Relaxed structures: P-6m2 TaN(10-10) on I4/mmm Ba3In2O6(001)

2 cells of TaN(10-10) on 1 of Ba3In2O6(001), with [1-21-3] along [010]; the film is strained by +2.9% and +1.2% in the plane and −0.6% along its normal. The learned potential PET-MAD placed the film on the substrate, for up to three pairs of terminations. DFT then relaxed up to 6 Å on each side of the interface, with the rest of the substrate held and the rest of the film rigid, and the same atoms of each slab alone.

The interface (9 Ba, 6 In, 10 N, 18 O and 10 Ta atoms), relaxed in r2SCAN+rVV10:
53
Lattice="4.1927 0 0 0 4.1927 0 0 0 56" pbc="T T F"
O 2.092 2.101 6.572
Ba 0.002 4.19 6.893
In 2.096 2.098 8.631
O 2.096 0.001 9.031
O 4.192 2.096 9.028
Ba 4.192 4.191 10.84
O 2.096 0 12.653
O 0 2.096 12.653
In 2.096 2.096 13.047
Ba 0 0 14.792
O 2.096 2.096 15.129
O 0 0 17.337
Ba 2.096 2.096 17.675
In 0 0 19.419
O 2.096 0 19.814
O 0 2.096 19.814
Ba 2.096 2.096 21.62
O 2.096 0 23.426
O 0 2.096 23.426
In 0 0 23.82
Ba 2.096 2.096 25.564
O 0 0 25.902
O 2.096 2.096 28.11
Ba 0 0 28.448
In 2.096 2.096 30.192
O 2.096 0 30.586
O 0 2.096 30.586
Ba 0 0 32.309
O 4.192 2.096 34.269
O 2.095 4.192 34.269
In 2.095 2.096 34.454
Ba 4.192 0 36.152
O 2.094 2.095 36.638
Ta 2.095 2.094 38.624
N 4.191 2.093 38.62
N 2.095 4.19 38.62
Ta 4.191 4.189 39.448
N 0.976 0.974 41.136
N 3.211 3.21 41.135
Ta 3.141 1.044 41.905
Ta 1.046 3.14 41.905
N 4.19 2.092 43.6
N 2.094 4.188 43.6
Ta 2.092 2.092 44.44
Ta 4.188 4.189 44.44
N 1.04 1.045 46.111
N 3.136 3.141 46.111
Ta 3.139 1.047 46.961
Ta 1.043 3.143 46.961
N 2.09 0 48.646
N 4.186 2.096 48.646
Ta 4.189 0.002 49.423
Ta 2.092 2.098 49.423

The slab of I4/mmm Ba3In2O6(001) alone (9 Ba, 6 In and 18 O atoms), relaxed in r2SCAN+rVV10:
33
Lattice="4.1927 0 0 0 4.1927 0 0 0 43.2" pbc="T T F"
O 2.092 2.101 6.55
Ba 0.002 4.19 6.872
In 2.096 2.098 8.609
O 2.096 0.001 9.01
O 4.192 2.096 9.007
Ba 4.192 4.191 10.818
O 2.096 0 12.632
O 0 2.096 12.632
In 2.096 2.096 13.026
Ba 0 0 14.77
O 2.096 2.096 15.108
O 0 0 17.316
Ba 2.096 2.096 17.654
In 0 0 19.398
O 2.096 0 19.792
O 0 2.096 19.792
Ba 2.096 2.096 21.598
O 2.096 0 23.404
O 0 2.096 23.404
In 0 0 23.798
Ba 2.096 2.096 25.543
O 0 0 25.88
O 2.096 2.096 28.088
Ba 0 0 28.426
In 2.096 2.096 30.171
O 2.096 0 30.565
O 0 2.096 30.565
Ba 0 0 32.369
O 2.097 0.001 34.176
O 0.001 2.096 34.188
In 2.097 2.107 34.578
Ba 0.002 0.076 36.309
O 2.095 1.981 36.63

The strained slab of P-6m2 TaN(10-10) alone (10 N and 10 Ta atoms), relaxed in r2SCAN+rVV10:
20
Lattice="4.1927 0 0 0 4.1927 0 0 0 24" pbc="T T F"
N 4.185 2.091 6.691
N 2.089 4.187 6.691
Ta 2.089 2.091 7.263
Ta 4.186 4.188 7.263
N 1.04 1.042 9.023
N 3.137 3.139 9.023
Ta 3.137 1.042 9.839
Ta 1.04 3.139 9.839
N 4.185 2.091 11.524
N 2.089 4.187 11.524
Ta 2.087 2.091 12.363
Ta 4.184 4.187 12.363
N 1.035 1.044 14.035
N 3.132 3.14 14.035
Ta 3.134 1.045 14.884
Ta 1.038 3.142 14.884
N 4.182 2.095 16.569
N 2.085 4.191 16.569
Ta 4.184 0 17.346
Ta 2.087 2.097 17.346
